Relaxed crystal structures

SbSe2 (Cmc21), relaxed in r2SCAN+rVV10:
{"group": "Cmc2_1", "cell": {"a": 4.059, "b": 16.281, "c": 10.022}, "sites": [["Sb", "4a", 0, 0.2627, 0.3298], ["Sb", "4a", 0, 0.9532, 0.174], ["Se", "4a", 0, 0.8798, 0.4027], ["Se", "4a", 0, 0.3368, 0.0987], ["Se", "4a", 0, 0.5465, 0.3143], ["Se", "4a", 0, 0.6709, 0.1914]]}

AsTe2 (C2), relaxed in r2SCAN+rVV10:
{"group": "C2", "cell": {"a": 17.323, "b": 4.271, "c": 13.012, "beta": 127.37}, "sites": [["As", "4c", 0.1317, 0.11, 0.4331], ["As", "4c", 0.1912, 0.0101, 0.0637], ["Te", "4c", 0.1614, -0.0757, 0.8428], ["Te", "4c", 0.3028, 0.024, 0.6567], ["Te", "4c", 0.4014, 0.0198, 0.4366], ["Te", "4c", 0.4627, -0.0836, 0.0686]]}

SbO2 (C2/c), relaxed in r2SCAN+rVV10:
{"group": "C2/c", "cell": {"a": 12.08, "b": 4.845, "c": 5.37, "beta": 104.76}, "sites": [["Sb", "4c", 0.25, 0.25, 0], ["Sb", "4e", 0, 0.2837, 0.25], ["O", "8f", 0.1917, 0.0575, 0.6697], ["O", "8f", 0.0936, 0.4119, 0.9663]]}
